Relaxed structures from a DFT study of Rh(acac)3 adsorbed on Rh(111) precovered with 7.6 H per nm²

They can include metastable forms and reference structures, such as a clean host or a free molecule. Learned potentials proposed many of the starting structures, and made any amorphous part.

A slab (C15H33O6Rh101), relaxed in rev-vdW-DF2 with the first 50 atoms held:
155
Lattice="13.4753 0 0 -6.7377 11.67 0 0 0 27.5" pbc="T T F"
Rh 0 1.556 6
Rh 2.695 1.556 6
Rh 5.39 1.556 6
Rh 8.085 1.556 6
Rh 10.78 1.556 6
Rh -1.347 3.89 6
Rh 1.348 3.89 6
Rh 4.043 3.89 6
Rh 6.738 3.89 6
Rh 9.433 3.89 6
Rh -2.695 6.224 6
Rh 0 6.224 6
Rh 2.695 6.224 6
Rh 5.39 6.224 6
Rh 8.085 6.224 6
Rh -4.043 8.558 6
Rh -1.347 8.558 6
Rh 1.348 8.558 6
Rh 4.043 8.558 6
Rh 6.738 8.558 6
Rh -5.39 10.892 6
Rh -2.695 10.892 6
Rh 0 10.892 6
Rh 2.695 10.892 6
Rh 5.39 10.892 6
Rh 1.348 0.778 8.2
Rh 4.043 0.778 8.2
Rh 6.738 0.778 8.2
Rh 9.433 0.778 8.2
Rh 12.128 0.778 8.2
Rh 0 3.112 8.2
Rh 2.695 3.112 8.2
Rh 5.39 3.112 8.2
Rh 8.085 3.112 8.2
Rh 10.78 3.112 8.2
Rh -1.347 5.446 8.2
Rh 1.348 5.446 8.2
Rh 4.043 5.446 8.2
Rh 6.738 5.446 8.2
Rh 9.433 5.446 8.2
Rh -2.695 7.78 8.2
Rh 0 7.78 8.2
Rh 2.695 7.78 8.2
Rh 5.39 7.78 8.2
Rh 8.085 7.78 8.2
Rh -4.043 10.114 8.2
Rh -1.347 10.114 8.2
Rh 1.348 10.114 8.2
Rh 4.043 10.114 8.2
Rh 6.738 10.114 8.2
Rh 2.697 0.004 10.363
Rh 5.387 0.01 10.375
Rh -1.342 2.328 10.366
Rh 1.353 2.335 10.37
Rh 4.049 2.346 10.38
Rh 6.736 2.346 10.38
Rh 9.435 2.324 10.353
Rh -2.694 4.666 10.357
Rh 0.005 4.667 10.369
Rh 2.709 4.663 10.385
Rh 5.391 4.666 10.364
Rh 8.074 4.662 10.375
Rh -1.354 7.003 10.362
Rh 1.343 7 10.354
Rh 4.035 7.017 10.37
Rh 6.719 6.991 10.386
Rh 9.404 6.989 10.397
Rh -2.704 9.339 10.369
Rh -0.013 9.344 10.365
Rh 2.692 9.34 10.363
Rh 5.377 9.338 10.367
Rh 8.074 9.329 10.369
Rh 1.345 11.668 10.366
Rh 4.053 11.658 10.374
Rh 6.731 11.665 10.371
Rh 9.463 3.878 12.5
Rh 2.679 6.268 12.524
Rh 5.34 6.271 12.508
Rh 1.324 8.542 12.534
Rh 6.747 8.553 12.51
Rh -5.396 10.918 12.526
Rh 2.696 10.889 12.548
Rh 0.014 1.533 12.566
Rh 2.688 1.568 12.574
Rh 5.4 1.594 12.563
Rh 8.09 1.591 12.555
Rh 10.784 1.567 12.568
Rh -1.376 3.881 12.576
Rh 1.35 3.892 12.597
Rh -2.719 6.21 12.563
Rh 8.071 6.226 12.603
Rh -0.006 6.264 12.577
Rh -4.071 8.547 12.564
Rh -1.342 8.549 12.575
Rh 3.974 8.578 12.644
Rh -2.713 10.906 12.62
Rh -0.015 10.89 12.616
Rh 6.79 3.903 12.695
Rh 4.11 3.967 12.714
Rh 5.435 10.802 12.706
H 9.453 0.81 13.543
H 12.125 0.775 13.542
H -0.013 3.094 13.548
H 2.685 3.102 13.541
H 1.342 5.485 13.543
H -2.726 7.747 13.549
H 1.308 10.09 13.536
H 4.022 0.806 13.567
H 6.755 0.812 13.552
H -1.374 5.444 13.55
H -4.081 10.115 13.554
H -1.35 10.106 13.58
O 4.87 6.046 14.525
O 6.472 8.722 14.512
C 5.565 9.793 14.63
C 6.043 3.951 14.724
C 7.369 4.521 14.719
C 4.75 4.653 14.668
O 7.647 5.874 14.702
C 4.148 9.328 14.705
H 3.441 10.18 14.704
H 9.465 3.97 14.896
H 5.983 2.937 15.134
H 8.318 2.664 15.34
C 8.489 3.748 15.374
H 2.729 4.709 15.435
H -6.429 11.142 15.459
C 3.703 4.275 15.699
Rh 6.244 7.03 15.685
H 1.928 7.366 15.74
H 1.694 9.127 15.746
C 6.038 10.77 15.692
H 3.592 3.183 15.759
C 3.755 8.446 15.789
H 5.351 11.624 15.773
C 2.305 8.315 16.158
H 8.578 4.084 16.424
O 4.571 7.812 16.531
H 4.015 4.664 16.681
O 7.65 8.025 16.722
H 6.078 10.243 16.663
O 6.118 5.541 17.036
H 2.204 8.263 17.251
H -3.303 8.401 17.48
C 8.236 7.551 17.752
C 6.886 5.464 18.064
C -4.094 8.395 18.246
H 6.686 3.345 18.315
C 7.904 6.356 18.418
H -4.429 9.435 18.371
C 6.611 4.257 18.925
H -3.681 8.022 19.189
H 5.579 4.308 19.305
H 8.484 6.111 19.306
H 7.303 4.188 19.771

A slab (C15H33O6Rh101), relaxed in rev-vdW-DF2 with the first 50 atoms held:
155
Lattice="13.4753 0 0 -6.7377 11.67 0 0 0 27.5" pbc="T T F"
Rh 0 1.556 6
Rh 2.695 1.556 6
Rh 5.39 1.556 6
Rh 8.085 1.556 6
Rh 10.78 1.556 6
Rh -1.347 3.89 6
Rh 1.348 3.89 6
Rh 4.043 3.89 6
Rh 6.738 3.89 6
Rh 9.433 3.89 6
Rh -2.695 6.224 6
Rh 0 6.224 6
Rh 2.695 6.224 6
Rh 5.39 6.224 6
Rh 8.085 6.224 6
Rh -4.043 8.558 6
Rh -1.347 8.558 6
Rh 1.348 8.558 6
Rh 4.043 8.558 6
Rh 6.738 8.558 6
Rh -5.39 10.892 6
Rh -2.695 10.892 6
Rh 0 10.892 6
Rh 2.695 10.892 6
Rh 5.39 10.892 6
Rh 1.348 0.778 8.2
Rh 4.043 0.778 8.2
Rh 6.738 0.778 8.2
Rh 9.433 0.778 8.2
Rh 12.128 0.778 8.2
Rh 0 3.112 8.2
Rh 2.695 3.112 8.2
Rh 5.39 3.112 8.2
Rh 8.085 3.112 8.2
Rh 10.78 3.112 8.2
Rh -1.347 5.446 8.2
Rh 1.348 5.446 8.2
Rh 4.043 5.446 8.2
Rh 6.738 5.446 8.2
Rh 9.433 5.446 8.2
Rh -2.695 7.78 8.2
Rh 0 7.78 8.2
Rh 2.695 7.78 8.2
Rh 5.39 7.78 8.2
Rh 8.085 7.78 8.2
Rh -4.043 10.114 8.2
Rh -1.347 10.114 8.2
Rh 1.348 10.114 8.2
Rh 4.043 10.114 8.2
Rh 6.738 10.114 8.2
Rh 2.695 0.005 10.37
Rh 5.385 0.011 10.365
Rh -1.339 2.327 10.371
Rh 1.353 2.333 10.379
Rh 4.044 2.347 10.379
Rh 6.735 2.35 10.368
Rh 9.439 2.324 10.351
Rh -2.692 4.665 10.357
Rh 0.006 4.667 10.372
Rh 2.707 4.663 10.386
Rh 5.39 4.667 10.364
Rh 8.073 4.662 10.37
Rh -1.351 7.003 10.364
Rh 1.342 7.001 10.364
Rh 4.035 7.017 10.372
Rh 6.719 6.992 10.386
Rh 9.401 6.985 10.385
Rh -2.702 9.338 10.362
Rh -0.007 9.341 10.367
Rh 2.691 9.341 10.365
Rh 5.377 9.339 10.369
Rh 8.072 9.331 10.369
Rh 1.345 11.668 10.359
Rh 4.055 11.658 10.376
Rh 6.733 11.665 10.383
Rh 5.431 1.578 12.534
Rh 8.063 1.577 12.528
Rh 9.461 3.877 12.499
Rh -2.734 6.236 12.538
Rh 2.691 6.261 12.527
Rh 5.344 6.269 12.508
Rh -4.039 8.526 12.532
Rh 6.751 8.553 12.514
Rh 2.681 10.901 12.548
Rh -0.012 1.546 12.602
Rh 2.718 1.578 12.605
Rh 10.775 1.568 12.568
Rh -1.385 3.886 12.575
Rh 1.353 3.903 12.596
Rh -0.02 6.24 12.611
Rh 8.081 6.228 12.6
Rh -1.384 8.552 12.575
Rh 1.346 8.562 12.564
Rh 3.975 8.576 12.64
Rh -5.392 10.88 12.554
Rh -2.685 10.895 12.612
Rh -0.011 10.935 12.583
Rh 6.792 3.889 12.689
Rh 4.114 3.964 12.715
Rh 5.423 10.791 12.714
H 1.345 0.776 13.549
H 9.429 0.812 13.538
H -4.05 10.078 13.542
H 1.309 10.133 13.535
H 4.067 0.802 13.561
H 12.099 0.772 13.554
H -0.032 3.116 13.554
H 2.699 3.114 13.55
H -1.398 5.447 13.554
H 1.346 5.469 13.553
H -0.025 7.777 13.565
H -1.355 10.125 13.573
O 4.88 6.035 14.526
O 6.472 8.715 14.517
C 5.555 9.778 14.637
C 6.05 3.936 14.717
C 7.378 4.506 14.708
C 4.758 4.642 14.667
O 7.656 5.86 14.694
C 4.142 9.299 14.709
H 3.426 10.143 14.709
H 9.473 3.942 14.877
H 5.991 2.922 15.129
H 8.319 2.647 15.334
C 8.497 3.731 15.361
H 2.74 4.7 15.441
H 7.025 11.118 15.498
C 3.714 4.266 15.702
Rh 6.256 7.016 15.684
H 1.683 9.033 15.695
C 6.012 10.75 15.711
H 3.602 3.174 15.762
C 3.762 8.417 15.797
H 5.326 11.606 15.782
H 1.966 7.284 15.867
C 2.316 8.281 16.181
H 8.595 4.072 16.408
O 4.586 7.793 16.538
H 4.03 4.654 16.683
O 7.666 8.008 16.718
H 6.032 10.219 16.68
O 6.137 5.522 17.031
H 2.219 8.338 17.275
H -3.308 8.432 17.455
C 8.256 7.531 17.745
C 6.908 5.443 18.056
C -4.077 8.378 18.241
H 6.709 3.323 18.302
C 7.927 6.334 18.409
H -4.429 9.405 18.418
C 6.637 4.234 18.915
H -3.632 7.978 19.158
H 5.607 4.283 19.299
H 8.511 6.086 19.294
H 7.333 4.161 19.758

A slab (C15H33O6Rh101), relaxed in rev-vdW-DF2 with the first 50 atoms held:
155
Lattice="13.4753 0 0 -6.7377 11.67 0 0 0 27.5" pbc="T T F"
Rh 0 1.556 6
Rh 2.695 1.556 6
Rh 5.39 1.556 6
Rh 8.085 1.556 6
Rh 10.78 1.556 6
Rh -1.347 3.89 6
Rh 1.348 3.89 6
Rh 4.043 3.89 6
Rh 6.738 3.89 6
Rh 9.433 3.89 6
Rh -2.695 6.224 6
Rh 0 6.224 6
Rh 2.695 6.224 6
Rh 5.39 6.224 6
Rh 8.085 6.224 6
Rh -4.043 8.558 6
Rh -1.347 8.558 6
Rh 1.348 8.558 6
Rh 4.043 8.558 6
Rh 6.738 8.558 6
Rh -5.39 10.892 6
Rh -2.695 10.892 6
Rh 0 10.892 6
Rh 2.695 10.892 6
Rh 5.39 10.892 6
Rh 1.348 0.778 8.2
Rh 4.043 0.778 8.2
Rh 6.738 0.778 8.2
Rh 9.433 0.778 8.2
Rh 12.128 0.778 8.2
Rh 0 3.112 8.2
Rh 2.695 3.112 8.2
Rh 5.39 3.112 8.2
Rh 8.085 3.112 8.2
Rh 10.78 3.112 8.2
Rh -1.347 5.446 8.2
Rh 1.348 5.446 8.2
Rh 4.043 5.446 8.2
Rh 6.738 5.446 8.2
Rh 9.433 5.446 8.2
Rh -2.695 7.78 8.2
Rh 0 7.78 8.2
Rh 2.695 7.78 8.2
Rh 5.39 7.78 8.2
Rh 8.085 7.78 8.2
Rh -4.043 10.114 8.2
Rh -1.347 10.114 8.2
Rh 1.348 10.114 8.2
Rh 4.043 10.114 8.2
Rh 6.738 10.114 8.2
Rh 2.698 0.003 10.363
Rh 5.388 0.009 10.375
Rh -1.343 2.328 10.365
Rh 1.35 2.333 10.359
Rh 4.05 2.347 10.373
Rh 6.738 2.345 10.378
Rh 9.436 2.324 10.353
Rh -2.693 4.666 10.357
Rh 0.005 4.67 10.369
Rh 2.707 4.661 10.371
Rh 5.392 4.668 10.364
Rh 8.075 4.663 10.373
Rh -1.354 7.005 10.36
Rh 1.342 7.003 10.36
Rh 4.032 7.021 10.379
Rh 6.719 6.991 10.386
Rh 9.405 6.989 10.398
Rh -2.703 9.34 10.37
Rh -0.012 9.344 10.361
Rh 2.691 9.341 10.371
Rh 5.375 9.336 10.371
Rh 8.073 9.328 10.367
Rh 1.345 11.668 10.365
Rh 4.052 11.656 10.376
Rh 6.729 11.663 10.374
Rh 9.465 3.879 12.499
Rh 2.67 6.213 12.53
Rh 5.351 6.268 12.511
Rh 6.749 8.55 12.511
Rh -5.386 10.923 12.526
Rh 0.03 1.542 12.559
Rh 2.691 1.605 12.552
Rh 5.388 1.601 12.56
Rh 8.091 1.592 12.554
Rh 10.79 1.568 12.569
Rh -1.371 3.878 12.581
Rh 1.383 3.866 12.569
Rh -2.719 6.208 12.564
Rh 8.072 6.223 12.602
Rh -0.022 6.253 12.583
Rh -1.342 8.547 12.573
Rh -4.069 8.551 12.564
Rh 1.298 8.553 12.557
Rh -2.715 10.914 12.624
Rh -0.014 10.895 12.613
Rh 2.697 10.902 12.551
Rh 6.791 3.901 12.688
Rh 4.093 3.955 12.678
Rh 4.004 8.605 12.706
Rh 5.451 10.807 12.71
H 6.748 0.818 13.545
H 9.457 0.814 13.547
H 12.142 0.784 13.539
H 0.014 3.082 13.544
H 1.335 5.443 13.532
H -2.732 7.749 13.548
H 2.626 7.735 13.518
H 1.311 10.103 13.547
H 4.016 0.83 13.562
H -1.379 5.438 13.562
H -4.077 10.118 13.557
H -1.351 10.114 13.575
O 4.869 6.033 14.528
O 6.527 8.717 14.521
C 4.751 4.639 14.637
C 5.659 9.817 14.648
C 6.04 3.934 14.71
C 7.368 4.501 14.713
O 7.65 5.853 14.7
C 4.234 9.404 14.757
H 3.55 10.273 14.751
H 9.462 3.947 14.904
H 5.974 2.918 15.116
H 8.31 2.64 15.333
C 8.482 3.724 15.374
H 2.712 4.693 15.355
H -6.274 11.137 15.409
H 3.526 3.124 15.586
C 3.667 4.215 15.609
Rh 6.258 7.012 15.684
C 6.192 10.795 15.681
C 3.828 8.534 15.846
H 1.79 9.282 15.803
H 5.532 11.668 15.773
H 1.964 7.517 15.967
C 2.387 8.49 16.269
H 8.562 4.054 16.426
H 3.963 4.524 16.626
O 4.624 7.837 16.552
O 7.679 7.975 16.729
H 6.253 10.277 16.656
O 6.086 5.518 17.019
H 2.325 8.551 17.365
H -3.253 8.243 17.509
C 8.248 7.476 17.757
C 6.846 5.419 18.051
H 6.6 3.303 18.289
C -4.058 8.283 18.259
C 7.883 6.285 18.414
H -4.352 9.337 18.359
C 6.54 4.214 18.904
H -3.678 7.911 19.216
H 5.508 4.285 19.278
H 8.454 6.021 19.302
H 7.227 4.125 19.754

A slab (C15H33O6Rh101), relaxed in rev-vdW-DF2 with the first 50 atoms held:
155
Lattice="13.4753 0 0 -6.7377 11.67 0 0 0 27.5" pbc="T T F"
Rh 0 1.556 6
Rh 2.695 1.556 6
Rh 5.39 1.556 6
Rh 8.085 1.556 6
Rh 10.78 1.556 6
Rh -1.347 3.89 6
Rh 1.348 3.89 6
Rh 4.043 3.89 6
Rh 6.738 3.89 6
Rh 9.433 3.89 6
Rh -2.695 6.224 6
Rh 0 6.224 6
Rh 2.695 6.224 6
Rh 5.39 6.224 6
Rh 8.085 6.224 6
Rh -4.043 8.558 6
Rh -1.347 8.558 6
Rh 1.348 8.558 6
Rh 4.043 8.558 6
Rh 6.738 8.558 6
Rh -5.39 10.892 6
Rh -2.695 10.892 6
Rh 0 10.892 6
Rh 2.695 10.892 6
Rh 5.39 10.892 6
Rh 1.348 0.778 8.2
Rh 4.043 0.778 8.2
Rh 6.738 0.778 8.2
Rh 9.433 0.778 8.2
Rh 12.128 0.778 8.2
Rh 0 3.112 8.2
Rh 2.695 3.112 8.2
Rh 5.39 3.112 8.2
Rh 8.085 3.112 8.2
Rh 10.78 3.112 8.2
Rh -1.347 5.446 8.2
Rh 1.348 5.446 8.2
Rh 4.043 5.446 8.2
Rh 6.738 5.446 8.2
Rh 9.433 5.446 8.2
Rh -2.695 7.78 8.2
Rh 0 7.78 8.2
Rh 2.695 7.78 8.2
Rh 5.39 7.78 8.2
Rh 8.085 7.78 8.2
Rh -4.043 10.114 8.2
Rh -1.347 10.114 8.2
Rh 1.348 10.114 8.2
Rh 4.043 10.114 8.2
Rh 6.738 10.114 8.2
Rh 0 0 10.36
Rh 10.779 0.001 10.36
Rh -1.347 2.337 10.36
Rh 1.348 2.332 10.365
Rh 4.042 2.332 10.365
Rh 6.737 2.335 10.36
Rh 9.431 2.335 10.361
Rh -2.695 4.668 10.366
Rh 0.002 4.666 10.368
Rh 2.695 4.665 10.366
Rh 5.389 4.668 10.368
Rh 8.084 4.669 10.367
Rh -1.35 7.003 10.36
Rh 1.347 7.002 10.353
Rh 4.046 7.002 10.361
Rh 6.739 7.004 10.369
Rh 9.431 7.002 10.36
Rh -2.696 9.335 10.368
Rh -0.002 9.335 10.367
Rh 2.693 9.337 10.361
Rh 5.391 9.337 10.365
Rh 8.083 9.335 10.368
Rh -4.044 11.668 10.363
Rh -1.348 11.669 10.36
Rh 1.346 11.668 10.366
Rh -0.012 1.537 12.547
Rh 5.398 1.533 12.543
Rh 8.073 1.58 12.55
Rh 10.793 1.573 12.546
Rh 2.682 6.228 12.528
Rh 0.022 6.258 12.541
Rh 4.016 8.568 12.545
Rh 5.368 10.915 12.55
Rh 2.692 1.535 12.553
Rh -1.369 3.876 12.578
Rh 1.348 3.909 12.581
Rh 4.032 3.908 12.579
Rh 6.753 3.873 12.574
Rh 9.431 3.86 12.555
Rh 5.36 6.223 12.572
Rh 8.089 6.248 12.573
Rh -2.689 6.254 12.569
Rh -4.047 8.537 12.554
Rh -1.35 8.535 12.566
Rh 1.35 8.531 12.553
Rh 6.745 8.558 12.584
Rh -5.397 10.93 12.574
Rh -2.694 10.922 12.576
Rh -0.007 10.909 12.578
Rh 2.719 10.876 12.57
H 9.465 0.776 13.528
H -0.02 3.101 13.546
H 5.402 3.107 13.542
H 6.73 5.444 13.54
H 9.437 5.442 13.535
H -1.33 5.467 13.534
H 5.373 7.782 13.547
H 1.373 10.104 13.543
H 6.731 10.139 13.548
H -4.047 10.152 13.533
H 2.695 3.127 13.558
H -1.35 10.128 13.556
H 2.36 6.204 14.723
H 7.148 1.044 14.906
H -3.611 8.14 14.893
H 3.521 7.33 15.484
C 2.824 6.509 15.697
C 7.357 1.28 15.966
H 8.194 1.987 16.027
C -3.774 7.909 15.966
H 3.363 5.637 16.086
H -3.62 6.823 16.067
H 8.669 8.164 16.233
O 1.276 8.15 16.342
H 6.448 1.763 16.361
O -1.539 8.405 16.464
O 0.068 10.723 16.451
C 1.725 6.979 16.608
C 7.615 0.009 16.727
C -2.756 8.645 16.791
C 1.286 6.116 17.626
Rh -0.011 9.069 17.585
H 9.294 0.862 17.711
H 1.757 5.135 17.661
C 1.924 11.646 17.665
C -3.198 9.494 17.82
H -4.276 9.617 17.914
C 0.312 6.378 18.602
C 2.228 10.614 18.565
O 1.573 9.524 18.723
O -0.309 7.484 18.774
C -2.409 10.182 18.754
O -1.133 10.129 18.859
H 10.673 0.035 19.346
H 4.126 9.927 19.275
H -1.138 5.034 19.415
H 0.531 4.393 19.455
C 3.421 10.747 19.477
C -0.08 5.295 19.573
H 4.04 0.434 19.65
H -4.16 11.072 19.68
C -3.069 11.076 19.774
H 3.095 10.645 20.522
H 0.01 5.671 20.602
H -2.786 10.749 20.785
